Relaxed structures from a DFT study of C substituting for Si at the coincidence interface of Si-terminated CoSi2(111) with N-terminated WC-type TaN(0001)

They can include metastable forms and reference structures, such as a clean host or a free molecule. Learned potentials proposed many of the starting structures, and made any amorphous part.

A periodic cell (CCo35N48Si69Ta36), relaxed in r2SCAN with the first 45 atoms held:
189
Lattice="9.3964 3.255 0 -7.5171 6.51 0 -0.7754 0.2275 25.0582" pbc="T T T"
Ta 1.243 6.477 20.294
Ta -1.62 7.061 20.345
Ta -4.402 7.584 20.32
Ta 0.317 9.251 20.282
Ta 0.34 1.654 20.4
Ta -2.516 2.176 20.389
Ta 5.021 3.206 20.403
Ta 2.19 3.766 20.399
Ta -0.641 4.386 20.411
Ta -3.502 4.877 20.402
Ta -6.312 5.417 20.385
Ta 4.037 5.917 20.4
N -1.221 1.073 21.616
N 5.325 4.849 21.649
N 1.466 8.096 21.562
N -2.223 3.815 21.657
N -5.101 4.271 21.656
N -0.349 6.086 21.668
N -5.903 7.038 21.727
N -1.121 8.677 21.718
N 3.455 2.626 21.77
N 0.604 3.313 21.799
N 2.375 5.402 21.755
N -3.159 6.54 21.75
Si 0.085 7.573 22.545
Si -4.241 7.507 22.83
Si 1.646 4.193 22.98
Si -0.588 0.895 23.198
Si -2.207 4.074 23.346
Si 5.314 4.475 23.313
Si 3.679 7.435 23.266
Co -2.213 6.383 23.612
Co -6.064 6.495 23.664
Co 6.92 2.899 23.793
Co 3.489 3.047 23.754
Co 1.75 6.306 23.801
Co -0.223 3.015 23.899
Co -4.011 3.235 24.411
Si -0.274 5.268 24.539
Si -4.089 5.486 24.519
Si 1.522 8.485 24.531
Si -2.158 1.924 24.7
Si 1.625 2.029 24.684
Si 3.479 5.184 24.723
Si -2.314 8.387 24.719
Si -5.234 6.028 0.992
Si -1.402 5.992 0.989
Si 2.323 6.005 1.033
Si 0.46 2.737 1.112
Si 4.195 2.75 1.096
Si 0.391 9.216 1.052
Si 6.034 5.879 1.451
Co -3.325 4.868 1.692
Co 0.438 4.917 1.789
Co 2.297 8.171 1.766
Co -1.427 1.603 1.895
Co 2.34 1.628 1.869
Co 4.132 4.87 1.938
Co -1.477 8.112 1.882
Si 0.46 0.54 2.627
Si -1.423 3.822 2.618
Si -3.34 7.008 2.648
Si 0.431 7.061 2.625
Si 4.142 7.09 2.634
Si 6.054 3.736 2.696
Si 2.265 3.787 2.664
Si -3.358 4.84 4.095
Si 0.409 4.852 4.131
Si 2.284 8.106 4.117
Si -1.486 1.571 4.196
Si 2.297 1.582 4.174
Si 4.146 4.829 4.22
Si -1.476 8.069 4.189
Co 0.406 0.491 4.912
Co -1.485 3.766 4.895
Co -3.356 6.977 4.947
Co 0.429 7.001 4.928
Co 4.152 7.02 4.927
Co 2.27 3.749 4.955
Co 6.017 3.731 4.968
Si 4.139 2.638 5.743
Si 0.386 2.662 5.677
Si -5.247 5.913 5.718
Si -1.462 5.917 5.704
Si 2.284 5.909 5.74
Si 6.036 5.924 5.685
Si 0.401 9.163 5.684
Si 0.379 0.45 7.182
Si -1.461 3.719 7.185
Si 2.261 3.698 7.231
Si 5.988 3.679 7.241
Si 4.125 6.938 7.234
Si -3.386 6.967 7.241
Si 0.416 6.957 7.228
Co 0.395 2.607 7.998
Co -5.311 5.874 8.044
Co -1.458 5.887 8.03
Co 6.054 5.856 7.984
Co 0.387 9.135 7.983
Co 4.083 2.608 8.103
Co 2.268 5.82 8.095
Si -3.39 4.778 8.581
Si -1.459 1.532 8.7
Si 2.206 1.521 8.823
Si 0.384 4.726 8.825
Si 4.199 4.792 8.842
Si 2.203 7.98 8.81
Si -1.504 8.101 8.787
C 0.543 2.366 9.88
Si 6.172 5.839 10.243
Si -1.661 6.023 10.23
Si 0.38 9.221 10.212
Si -5.513 5.845 10.316
Si 4.108 2.64 10.377
Si 2.285 5.616 10.373
Co -3.486 4.848 10.751
Co -0.917 1.709 10.921
Co 1.741 1.476 11.084
Co 0.558 3.853 11.099
Co 1.927 7.781 11.14
Co -1.455 8.193 11.132
Co 4.41 4.797 11.171
Si -1.654 3.827 11.615
Si 0.214 6.258 11.636
Si -3.53 6.984 11.599
Si 4.081 7.037 11.632
Si 6.43 3.775 12.168
Si 2.477 3.855 12.23
Si -7.407 6.527 12.209
N -1.307 1.019 12.972
N 5.346 4.792 13.143
N 1.616 8.234 13.145
N -1.274 8.759 13.145
N 0.702 3.364 13.235
N -2.155 3.817 13.248
N -3.196 6.58 13.235
N -6.055 7.126 13.151
N 3.352 2.791 13.338
N -5.032 4.299 13.251
N 2.51 5.321 13.325
N -0.267 6.038 13.264
Ta 0.28 1.696 14.53
Ta -2.502 2.192 14.519
Ta -0.616 4.383 14.534
Ta -3.452 4.9 14.505
Ta -6.245 5.44 14.538
Ta 4.092 5.945 14.545
Ta 1.295 6.548 14.528
Ta -1.58 7.091 14.489
Ta -4.444 7.623 14.532
Ta 0.307 9.223 14.52
Ta 4.977 3.244 14.562
Ta 2.166 3.814 14.713
N -1.269 1.106 16.012
N -2.206 3.812 16.001
N -5.014 4.34 16.007
N 5.323 4.883 16.028
N -0.311 5.994 15.997
N -3.15 6.525 15.986
N -5.979 7.079 16.017
N 1.568 8.158 15.999
N -1.262 8.687 15.999
N 3.437 2.71 16.074
N 0.587 3.27 16.065
N 2.513 5.451 16.064
Ta -3.461 4.887 17.45
Ta -6.274 5.432 17.447
Ta 1.242 6.522 17.437
Ta -1.583 7.058 17.427
Ta -4.401 7.594 17.448
Ta 0.303 9.237 17.425
Ta 0.292 1.64 17.465
Ta -2.519 2.184 17.459
Ta 5.004 3.26 17.47
Ta 2.178 3.803 17.509
Ta -0.651 4.355 17.466
Ta 4.069 5.973 17.473
N 1.556 8.142 18.843
N -1.255 1.11 18.88
N 3.444 2.71 18.906
N 0.606 3.272 18.923
N -2.213 3.815 18.915
N -5.039 4.337 18.907
N 5.317 4.873 18.916
N 2.497 5.416 18.895
N -0.34 5.982 18.866
N -3.154 6.501 18.877
N -5.977 7.051 18.892
N -1.264 8.678 18.866

A periodic cell (CCo35N48Si69Ta36), relaxed in r2SCAN with the first 45 atoms held:
189
Lattice="9.3964 3.255 0 -7.5171 6.51 0 -0.7754 0.2275 25.0582" pbc="T T T"
Ta 1.243 6.477 20.294
Ta -1.62 7.061 20.345
Ta -4.402 7.584 20.32
Ta 0.317 9.251 20.282
Ta 0.34 1.654 20.4
Ta -2.516 2.176 20.389
Ta 5.021 3.206 20.403
Ta 2.19 3.766 20.399
Ta -0.641 4.386 20.411
Ta -3.502 4.877 20.402
Ta -6.312 5.417 20.385
Ta 4.037 5.917 20.4
N -1.221 1.073 21.616
N 5.325 4.849 21.649
N 1.466 8.096 21.562
N -2.223 3.815 21.657
N -5.101 4.271 21.656
N -0.349 6.086 21.668
N -5.903 7.038 21.727
N -1.121 8.677 21.718
N 3.455 2.626 21.77
N 0.604 3.313 21.799
N 2.375 5.402 21.755
N -3.159 6.54 21.75
Si 0.085 7.573 22.545
Si -4.241 7.507 22.83
Si 1.646 4.193 22.98
Si -0.588 0.895 23.198
Si -2.207 4.074 23.346
Si 5.314 4.475 23.313
Si 3.679 7.435 23.266
Co -2.213 6.383 23.612
Co -6.064 6.495 23.664
Co 6.92 2.899 23.793
Co 3.489 3.047 23.754
Co 1.75 6.306 23.801
Co -0.223 3.015 23.899
Co -4.011 3.235 24.411
Si -0.274 5.268 24.539
Si -4.089 5.486 24.519
Si 1.522 8.485 24.531
Si -2.158 1.924 24.7
Si 1.625 2.029 24.684
Si 3.479 5.184 24.723
Si -2.314 8.387 24.719
Si -1.402 6.03 0.991
Si 2.321 6.043 1.036
Si -5.228 6.063 0.994
Si 0.454 2.781 1.109
Si 4.19 2.789 1.095
Si 0.396 9.254 1.053
Si 6.034 5.928 1.458
Co -3.313 4.914 1.705
Co 0.428 4.958 1.795
Co 2.309 8.216 1.775
Co -1.429 1.646 1.898
Co 2.33 1.672 1.867
Co 4.133 4.913 1.94
Co -1.478 8.169 1.879
Si 0.455 0.591 2.648
Si -3.34 7.066 2.621
Si 0.436 7.118 2.598
Si 4.153 7.139 2.647
Si 2.259 3.838 2.665
Si 6.054 3.796 2.719
Si -1.423 3.859 2.658
Si -3.336 4.92 4.095
Si 0.4 4.928 4.134
Si 2.309 8.207 4.127
Si -1.482 1.654 4.197
Si 2.279 1.674 4.17
Si 4.137 4.923 4.218
Si -1.482 8.199 4.185
Co -3.37 7.082 4.901
Co 0.43 7.119 4.876
Co 4.197 7.117 4.943
Co 0.398 0.607 4.959
Co -1.481 3.811 4.969
Co 2.248 3.83 4.963
Co 6.02 3.867 5.016
Si -1.458 6.029 5.585
Si 4.141 2.749 5.718
Si -5.254 6.028 5.719
Si 2.286 6.029 5.656
Si 0.402 9.273 5.704
Si 0.397 2.747 5.794
Si 6.035 6.016 5.809
Si -1.481 3.771 7.247
Si 2.259 3.798 7.231
Si -3.418 7.145 7.18
Si 0.412 7.138 7.165
Si 4.163 7.098 7.219
Si 0.361 0.605 7.257
Si 6.017 3.867 7.29
Co -1.501 6.023 7.837
Co 2.305 6.017 7.948
Co 0.355 9.274 8.017
Co 4.117 2.747 8.058
Co -5.319 6.03 8.062
Co 0.405 2.744 8.247
Co -3.35 2.779 8.371
Si -3.378 5.044 8.459
Si 0.388 5.002 8.486
Si 4.087 4.888 8.705
Si -1.526 8.118 8.763
Si 2.202 8.127 8.814
Si -1.464 1.599 8.904
Si 2.317 1.636 8.939
Si -1.49 5.777 10.102
C -2.724 2.607 10.248
Si 4.233 2.755 10.334
Si 2.323 5.848 10.269
Si -5.365 5.932 10.337
Si 0.287 9.089 10.256
Si 0.485 2.319 10.537
Co -3.422 4.386 10.507
Co 0.448 4.55 10.61
Co 4.97 5.258 10.725
Co -1.527 7.908 11.05
Co 2.034 7.937 11.145
Co -1.547 1.419 11.213
Co 2.538 1.571 11.426
Si -1.536 3.687 11.586
Si -3.288 6.499 11.579
Si 0.219 6.516 11.669
Si 4.074 7.1 11.658
Si 5.953 3.564 11.991
Si 1.965 3.867 12.234
Si -7.441 6.6 12.27
N 5.344 4.796 13.143
N -1.294 8.722 13.108
N -1.195 1.042 13.158
N 3.257 2.736 13.162
N -2.117 3.79 13.216
N -6.042 7.075 13.181
N 1.621 8.241 13.152
N -5.035 4.281 13.28
N 2.465 5.303 13.274
N -0.271 6.029 13.258
N -3.163 6.449 13.272
N 0.679 3.307 13.359
Ta -2.504 2.149 14.488
Ta 4.942 3.221 14.518
Ta -3.445 4.846 14.526
Ta 4.073 5.898 14.517
Ta 1.281 6.528 14.525
Ta -1.587 7.076 14.503
Ta -4.435 7.596 14.496
Ta 0.287 9.211 14.513
Ta 0.302 1.671 14.581
Ta -0.621 4.372 14.552
Ta -6.243 5.409 14.558
Ta 2.175 3.792 14.711
N -1.27 1.087 16.01
N -2.2 3.787 16.008
N -5.016 4.313 16.015
N 5.314 4.862 16.008
N -0.317 5.983 16.003
N -3.15 6.497 15.987
N -5.966 7.057 16.024
N 1.564 8.142 16.002
N -1.277 8.678 15.991
N 3.436 2.681 16.051
N 0.601 3.262 16.088
N 2.507 5.433 16.057
Ta 1.24 6.511 17.437
Ta -1.586 7.047 17.428
Ta -4.399 7.578 17.444
Ta 0.298 9.225 17.422
Ta 0.294 1.627 17.477
Ta -2.521 2.17 17.452
Ta 5.002 3.248 17.456
Ta 2.181 3.791 17.508
Ta -0.651 4.343 17.473
Ta -3.462 4.87 17.454
Ta -6.274 5.417 17.45
Ta 4.067 5.958 17.467
N 1.554 8.135 18.844
N -1.259 1.103 18.881
N 3.446 2.701 18.904
N 0.608 3.267 18.926
N -2.214 3.806 18.917
N -5.04 4.327 18.909
N 5.316 4.864 18.911
N 2.497 5.409 18.895
N -0.341 5.976 18.87
N -3.155 6.493 18.878
N -5.975 7.042 18.895
N -1.266 8.673 18.863

A periodic cell (CCo35N48Si69Ta36), relaxed in r2SCAN with the first 45 atoms held:
189
Lattice="9.3964 3.255 0 -7.5171 6.51 0 -0.7754 0.2275 25.0582" pbc="T T T"
Ta 1.243 6.477 20.294
Ta -1.62 7.061 20.345
Ta -4.402 7.584 20.32
Ta 0.317 9.251 20.282
Ta 0.34 1.654 20.4
Ta -2.516 2.176 20.389
Ta 5.021 3.206 20.403
Ta 2.19 3.766 20.399
Ta -0.641 4.386 20.411
Ta -3.502 4.877 20.402
Ta -6.312 5.417 20.385
Ta 4.037 5.917 20.4
N -1.221 1.073 21.616
N 5.325 4.849 21.649
N 1.466 8.096 21.562
N -2.223 3.815 21.657
N -5.101 4.271 21.656
N -0.349 6.086 21.668
N -5.903 7.038 21.727
N -1.121 8.677 21.718
N 3.455 2.626 21.77
N 0.604 3.313 21.799
N 2.375 5.402 21.755
N -3.159 6.54 21.75
Si 0.085 7.573 22.545
Si -4.241 7.507 22.83
Si 1.646 4.193 22.98
Si -0.588 0.895 23.198
Si -2.207 4.074 23.346
Si 5.314 4.475 23.313
Si 3.679 7.435 23.266
Co -2.213 6.383 23.612
Co -6.064 6.495 23.664
Co 6.92 2.899 23.793
Co 3.489 3.047 23.754
Co 1.75 6.306 23.801
Co -0.223 3.015 23.899
Co -4.011 3.235 24.411
Si -0.274 5.268 24.539
Si -4.089 5.486 24.519
Si 1.522 8.485 24.531
Si -2.158 1.924 24.7
Si 1.625 2.029 24.684
Si 3.479 5.184 24.723
Si -2.314 8.387 24.719
Si -1.406 6.02 0.986
Si 2.319 6.038 1.03
Si -5.234 6.057 0.989
Si 0.387 9.248 1.049
Si 0.449 2.771 1.107
Si 4.181 2.78 1.093
Si 6.025 5.917 1.454
Co -3.321 4.905 1.693
Co 0.431 4.953 1.78
Co 2.297 8.213 1.762
Co -1.437 1.636 1.892
Co 2.32 1.66 1.864
Co 4.123 4.904 1.934
Co -1.488 8.154 1.87
Si 0.443 0.581 2.646
Si -1.428 3.854 2.625
Si -3.351 7.054 2.618
Si 0.427 7.108 2.582
Si 4.142 7.136 2.617
Si 2.252 3.825 2.665
Si 6.044 3.78 2.701
Si -3.354 4.906 4.083
Si 0.394 4.915 4.113
Si 2.286 8.189 4.108
Si -1.501 1.637 4.191
Si 2.255 1.655 4.16
Si 4.119 4.893 4.209
Si -1.496 8.168 4.168
Co -1.481 3.809 4.911
Co -3.39 7.074 4.901
Co 0.417 7.097 4.858
Co 4.166 7.092 4.898
Co 0.376 0.58 4.96
Co 2.227 3.805 4.964
Co 6.001 3.827 4.985
Si -1.473 6.003 5.582
Si 4.12 2.738 5.717
Si -5.274 5.997 5.684
Si 2.269 6.008 5.65
Si 6.03 6.001 5.735
Si 0.375 9.246 5.697
Si 0.367 2.724 5.774
Si 0.401 7.101 7.141
Si -1.485 3.777 7.192
Si 2.22 3.79 7.221
Si 5.995 3.827 7.248
Si -3.444 7.113 7.154
Si 4.115 7.083 7.168
Si 0.307 0.566 7.258
Co -1.506 6.034 7.839
Co -5.34 5.979 8.025
Co 2.266 5.997 7.954
Co 0.32 9.218 8.018
Co 4.073 2.735 8.105
Co 6.021 6.017 8.121
Co 0.355 2.725 8.206
Si -3.369 4.984 8.391
Si 0.36 4.974 8.539
Si 4.105 4.95 8.614
Si -1.557 8.108 8.694
Si 2.244 1.581 8.805
Si 2.161 8.096 8.805
Si -1.517 1.559 8.89
C 4.076 2.171 9.902
Si -1.606 5.765 10.098
Si 2.282 5.702 10.285
Si -5.463 5.927 10.31
Si 0.173 9.002 10.295
Si 5.878 5.508 10.367
Si 0.461 2.266 10.496
Co -3.54 4.491 10.473
Co 4.065 3.873 10.583
Co 0.292 4.518 10.66
Co -1.982 8.109 10.939
Co 2.731 1.625 11.056
Co 1.993 7.865 11.128
Co -1.515 1.324 11.22
Si -1.749 3.614 11.577
Si -3.409 6.412 11.618
Si 0.126 6.574 11.616
Si 4.082 7.087 11.667
Si 5.897 3.671 12.04
Si 2.167 3.84 12.202
Si -7.424 6.577 12.269
N -1.317 8.774 13.135
N -1.19 1.044 13.181
N -0.281 6.07 13.215
N -6.056 7.032 13.238
N 1.627 8.244 13.156
N 3.321 2.755 13.253
N 0.727 3.318 13.278
N -2.132 3.792 13.251
N -5.027 4.287 13.29
N 5.362 4.798 13.279
N 2.491 5.311 13.28
N -3.177 6.452 13.288
Ta -2.486 2.159 14.534
Ta -0.598 4.384 14.516
Ta -3.436 4.844 14.549
Ta 4.081 5.907 14.54
Ta 1.285 6.534 14.508
Ta -1.587 7.081 14.499
Ta -4.432 7.597 14.506
Ta 0.287 9.21 14.514
Ta 0.319 1.69 14.558
Ta 4.948 3.222 14.581
Ta -6.239 5.404 14.574
Ta 2.182 3.807 14.703
N -1.259 1.091 16.016
N -2.187 3.792 16.014
N -5.011 4.315 16.029
N 5.323 4.867 16.041
N -0.313 5.985 15.992
N -3.148 6.502 15.997
N -5.968 7.06 16.029
N 1.564 8.142 16.005
N -1.269 8.675 16.008
N 3.431 2.687 16.075
N 0.604 3.271 16.077
N 2.512 5.439 16.063
Ta 1.242 6.513 17.434
Ta -1.582 7.048 17.429
Ta -4.399 7.58 17.45
Ta 0.303 9.226 17.426
Ta 0.299 1.632 17.473
Ta -2.514 2.174 17.465
Ta 5.004 3.248 17.474
Ta 2.182 3.795 17.508
Ta -0.645 4.347 17.466
Ta -3.457 4.873 17.461
Ta -6.272 5.42 17.456
Ta 4.07 5.961 17.478
N 1.554 8.135 18.846
N -1.253 1.104 18.884
N 3.444 2.703 18.908
N 0.609 3.269 18.925
N -2.209 3.809 18.919
N -5.039 4.329 18.913
N 5.318 4.865 18.918
N 2.496 5.41 18.896
N -0.339 5.976 18.868
N -3.153 6.494 18.881
N -5.975 7.045 18.897
N -1.263 8.672 18.868

A periodic cell (CCo35N48Si69Ta36), relaxed in r2SCAN with the first 45 atoms held:
189
Lattice="9.3964 3.255 0 -7.5171 6.51 0 -0.7754 0.2275 25.0582" pbc="T T T"
Ta 1.243 6.477 20.294
Ta -1.62 7.061 20.345
Ta -4.402 7.584 20.32
Ta 0.317 9.251 20.282
Ta 0.34 1.654 20.4
Ta -2.516 2.176 20.389
Ta 5.021 3.206 20.403
Ta 2.19 3.766 20.399
Ta -0.641 4.386 20.411
Ta -3.502 4.877 20.402
Ta -6.312 5.417 20.385
Ta 4.037 5.917 20.4
N -1.221 1.073 21.616
N 5.325 4.849 21.649
N 1.466 8.096 21.562
N -2.223 3.815 21.657
N -5.101 4.271 21.656
N -0.349 6.086 21.668
N -5.903 7.038 21.727
N -1.121 8.677 21.718
N 3.455 2.626 21.77
N 0.604 3.313 21.799
N 2.375 5.402 21.755
N -3.159 6.54 21.75
Si 0.085 7.573 22.545
Si -4.241 7.507 22.83
Si 1.646 4.193 22.98
Si -0.588 0.895 23.198
Si -2.207 4.074 23.346
Si 5.314 4.475 23.313
Si 3.679 7.435 23.266
Co -2.213 6.383 23.612
Co -6.064 6.495 23.664
Co 6.92 2.899 23.793
Co 3.489 3.047 23.754
Co 1.75 6.306 23.801
Co -0.223 3.015 23.899
Co -4.011 3.235 24.411
Si -0.274 5.268 24.539
Si -4.089 5.486 24.519
Si 1.522 8.485 24.531
Si -2.158 1.924 24.7
Si 1.625 2.029 24.684
Si 3.479 5.184 24.723
Si -2.314 8.387 24.719
Si -1.376 6.027 0.996
Si 2.35 6.045 1.036
Si -5.206 6.071 0.996
Si 0.423 9.256 1.049
Si 0.486 2.788 1.108
Si 4.225 2.79 1.095
Si 6.076 5.937 1.459
Co -3.296 4.92 1.708
Co 0.47 4.962 1.796
Co 2.332 8.216 1.768
Co -1.394 1.652 1.892
Co 2.372 1.687 1.871
Co 4.173 4.919 1.931
Co -1.434 8.161 1.882
Si 0.498 0.598 2.604
Si -1.384 3.875 2.638
Si -3.299 7.073 2.627
Si 0.476 7.113 2.641
Si 4.182 7.143 2.646
Si 6.096 3.794 2.697
Si 2.307 3.851 2.684
Si -3.283 4.936 4.103
Si 0.474 4.943 4.135
Si 2.353 8.2 4.115
Si -1.42 1.69 4.186
Si 2.368 1.715 4.175
Si 4.221 4.933 4.21
Si -1.374 8.187 4.187
Co 0.465 0.616 4.878
Co -1.408 3.861 4.927
Co -3.259 7.111 4.908
Co 4.231 7.108 4.944
Co 2.348 3.886 5.003
Co 6.101 3.862 4.98
Co 0.515 7.088 4.956
Si -5.166 6.054 5.607
Si -3.275 2.773 5.746
Si 0.476 2.78 5.71
Si 4.234 2.775 5.742
Si -1.391 6.026 5.701
Si 0.483 9.282 5.664
Si 2.37 6.028 5.806
Si 0.448 0.663 7.154
Si -1.361 3.813 7.205
Si 0.502 7.093 7.225
Si 4.244 7.085 7.206
Si -3.23 7.189 7.191
Si 2.41 3.883 7.282
Si 6.117 3.872 7.259
Co -5.178 6.123 7.865
Co -1.372 6.002 8.046
Co 0.46 9.276 7.955
Co -3.235 2.79 8.138
Co 0.524 2.768 8.063
Co 4.243 2.791 8.103
Co 2.441 6.059 8.334
Si -3.352 5.028 8.385
Si 2.379 8.323 8.5
Si 0.482 4.902 8.66
Si -1.3 1.616 8.835
Si -1.384 8.181 8.835
Si 2.395 1.676 8.895
Si 4.339 4.895 8.934
Si -5.08 5.937 10.145
C 3.133 5.838 10.217
Si 0.58 9.11 10.217
Si -1.067 5.991 10.337
Si 4.297 2.658 10.39
Si 0.643 2.78 10.364
Si 6.311 5.73 10.376
Co -3.023 4.78 10.475
Co 2.539 7.614 10.536
Co 1.405 5.299 10.631
Co -1.13 1.453 11.177
Co -1.287 8.158 11.162
Co 2.473 1.487 11.297
Co 4.425 4.927 11.299
Si -3.119 6.769 11.573
Si 4.54 7.195 11.557
Si -1.435 3.702 11.709
Si -7.122 6.192 11.956
Si 0.561 6.974 11.956
Si 2.029 3.792 12.239
Si 6.474 3.763 12.223
N 5.316 4.766 13.131
N -6.078 7.013 13.095
N 1.484 8.175 13.108
N -1.288 8.744 13.144
N -1.382 1.06 13.157
N 3.24 2.734 13.188
N -5.004 4.3 13.23
N 0.658 3.296 13.308
N -2.154 3.778 13.269
N 2.455 5.289 13.292
N -0.247 6.059 13.264
N -3.152 6.5 13.26
Ta 0.254 1.623 14.504
Ta -2.541 2.175 14.548
Ta 4.919 3.211 14.523
Ta -0.619 4.379 14.545
Ta -3.453 4.875 14.523
Ta -6.271 5.384 14.524
Ta 4.054 5.912 14.497
Ta -1.588 7.073 14.513
Ta -4.461 7.579 14.485
Ta 0.281 9.218 14.549
Ta 1.284 6.502 14.58
Ta 2.146 3.775 14.71
N -1.285 1.09 16.011
N 3.413 2.678 16.05
N -2.209 3.797 16.015
N -5.03 4.318 15.994
N 5.288 4.861 16.016
N -0.328 5.975 16.021
N -3.163 6.504 15.987
N -5.992 7.044 15.989
N 1.55 8.14 16.015
N -1.289 8.674 16.005
N 0.575 3.246 16.066
N 2.498 5.42 16.067
Ta -6.284 5.416 17.442
Ta -1.597 7.046 17.436
Ta -4.415 7.575 17.436
Ta 0.288 9.224 17.431
Ta 0.283 1.622 17.459
Ta -2.533 2.17 17.462
Ta 4.987 3.245 17.458
Ta 2.168 3.784 17.506
Ta -0.66 4.339 17.475
Ta -3.472 4.872 17.453
Ta 4.057 5.958 17.467
Ta 1.232 6.507 17.451
N 1.551 8.135 18.847
N -1.261 1.104 18.881
N 3.438 2.699 18.903
N 0.601 3.262 18.923
N -2.22 3.807 18.919
N -5.046 4.327 18.906
N 5.308 4.864 18.913
N 2.493 5.405 18.896
N -0.346 5.973 18.873
N -3.163 6.494 18.877
N -5.981 7.041 18.889
N -1.274 8.673 18.867

A periodic cell (CCo35N48Si69Ta36), relaxed in r2SCAN with the first 45 atoms held:
189
Lattice="9.3964 3.255 0 -7.5171 6.51 0 -0.7754 0.2275 25.0582" pbc="T T T"
Ta 1.243 6.477 20.294
Ta -1.62 7.061 20.345
Ta -4.402 7.584 20.32
Ta 0.317 9.251 20.282
Ta 0.34 1.654 20.4
Ta -2.516 2.176 20.389
Ta 5.021 3.206 20.403
Ta 2.19 3.766 20.399
Ta -0.641 4.386 20.411
Ta -3.502 4.877 20.402
Ta -6.312 5.417 20.385
Ta 4.037 5.917 20.4
N -1.221 1.073 21.616
N 5.325 4.849 21.649
N 1.466 8.096 21.562
N -2.223 3.815 21.657
N -5.101 4.271 21.656
N -0.349 6.086 21.668
N -5.903 7.038 21.727
N -1.121 8.677 21.718
N 3.455 2.626 21.77
N 0.604 3.313 21.799
N 2.375 5.402 21.755
N -3.159 6.54 21.75
Si 0.085 7.573 22.545
Si -4.241 7.507 22.83
Si 1.646 4.193 22.98
Si -0.588 0.895 23.198
Si -2.207 4.074 23.346
Si 5.314 4.475 23.313
Si 3.679 7.435 23.266
Co -2.213 6.383 23.612
Co -6.064 6.495 23.664
Co 6.92 2.899 23.793
Co 3.489 3.047 23.754
Co 1.75 6.306 23.801
Co -0.223 3.015 23.899
Co -4.011 3.235 24.411
Si -0.274 5.268 24.539
Si -4.089 5.486 24.519
Si 1.522 8.485 24.531
Si -2.158 1.924 24.7
Si 1.625 2.029 24.684
Si 3.479 5.184 24.723
Si -2.314 8.387 24.719
Si -5.225 6.023 0.997
Si -1.394 5.989 0.988
Si 2.329 5.998 1.042
Si 0.465 2.728 1.117
Si 4.195 2.747 1.101
Si 0.396 9.208 1.056
Si 6.054 5.868 1.453
Co -3.307 4.861 1.697
Co 0.44 4.909 1.79
Co 2.308 8.168 1.773
Co -1.412 1.586 1.911
Co 2.342 1.618 1.878
Co 4.143 4.867 1.947
Co -1.479 8.109 1.883
Si -1.412 3.804 2.642
Si 0.437 7.058 2.612
Si 4.16 7.09 2.632
Si 0.468 0.528 2.666
Si 6.063 3.728 2.714
Si 2.271 3.78 2.672
Si -3.336 6.999 2.658
Si -3.326 4.827 4.105
Si 0.418 4.824 4.137
Si 2.299 8.102 4.133
Si -1.468 1.542 4.218
Si 2.297 1.562 4.188
Si 4.162 4.806 4.235
Si -1.476 8.062 4.191
Co -1.457 3.72 4.936
Co 0.428 6.989 4.901
Co 4.189 7.021 4.919
Co 0.418 0.484 4.977
Co 2.271 3.715 4.967
Co 6.039 3.71 4.995
Co -3.359 6.97 4.961
Si -1.461 5.896 5.669
Si 2.307 5.913 5.67
Si 6.047 5.896 5.723
Si 0.419 9.14 5.724
Si 0.405 2.633 5.786
Si 4.155 2.624 5.777
Si -5.236 5.9 5.77
Si -1.496 3.64 7.236
Si 2.285 3.655 7.238
Si 0.399 6.947 7.186
Si 4.178 6.957 7.218
Si 0.395 0.441 7.272
Si 6.049 3.634 7.273
Si -3.401 6.968 7.265
Co -1.528 5.843 7.96
Co 2.31 5.845 7.953
Co 6.037 5.797 8.049
Co 0.425 9.057 8.042
Co 4.129 2.621 8.15
Co -5.275 5.871 8.127
Co 0.415 2.595 8.187
Si 0.393 4.829 8.532
Si -3.4 4.732 8.717
Si -1.477 1.434 8.832
Si 4.14 4.796 8.835
Si -1.491 7.984 8.794
Si 2.282 7.952 8.855
Si 2.294 1.493 8.954
Si -1.548 5.705 10.214
Si 2.22 5.724 10.204
Si 6.066 5.631 10.293
Si 0.422 8.918 10.294
Si 4.152 2.553 10.403
Si -5.376 5.839 10.423
Si 0.4 2.242 10.452
Co 0.372 4.478 10.679
Co -3.566 4.54 10.958
Co -1.486 7.932 11.081
Co -1.517 1.26 11.168
Co 2.258 7.755 11.229
Co 2.395 1.487 11.471
Co 4.079 5.577 11.541
Si -1.563 3.553 11.598
Si -3.293 6.699 11.62
Si 0.244 6.527 11.662
C 4.152 7.461 11.897
Si 5.931 3.626 11.963
Si 2.013 3.84 12.193
Si -7.457 6.561 12.254
N 5.306 4.83 13.129
N -1.288 8.769 13.115
N -1.201 1.058 13.161
N 3.254 2.759 13.178
N -2.136 3.796 13.211
N -5.055 4.384 13.219
N 2.504 5.326 13.199
N -0.26 6.053 13.248
N -6.053 7.1 13.158
N 1.637 8.255 13.162
N 0.685 3.334 13.326
N -3.16 6.506 13.294
Ta -2.511 2.173 14.494
Ta 4.936 3.241 14.52
Ta -0.617 4.398 14.534
Ta -3.435 4.884 14.522
Ta 4.081 5.934 14.506
Ta 1.294 6.559 14.509
Ta -1.577 7.099 14.501
Ta -4.442 7.619 14.512
Ta 0.285 9.235 14.513
Ta 0.294 1.698 14.56
Ta -6.248 5.452 14.57
Ta 2.178 3.821 14.686
N -1.274 1.107 16.006
N 3.43 2.707 16.047
N -2.201 3.806 16
N -5.013 4.336 16
N 5.309 4.883 15.999
N 2.514 5.459 16.038
N -0.312 6 15.994
N -3.15 6.52 15.988
N -5.97 7.083 16.024
N 1.563 8.159 16.002
N -1.278 8.697 15.99
N 0.601 3.284 16.073
Ta 1.241 6.524 17.431
Ta -1.585 7.061 17.427
Ta -4.401 7.595 17.446
Ta 0.297 9.239 17.421
Ta 0.293 1.643 17.471
Ta -2.522 2.183 17.45
Ta 5 3.263 17.455
Ta 2.18 3.807 17.499
Ta -0.651 4.357 17.466
Ta -3.461 4.884 17.451
Ta -6.274 5.433 17.451
Ta 4.067 5.974 17.462
N 1.554 8.143 18.841
N -1.259 1.111 18.879
N 3.444 2.711 18.901
N 0.608 3.275 18.922
N -2.214 3.814 18.913
N -5.04 4.335 18.907
N 5.315 4.873 18.908
N 2.497 5.418 18.89
N -0.34 5.983 18.866
N -3.155 6.501 18.876
N -5.976 7.052 18.894
N -1.267 8.681 18.862
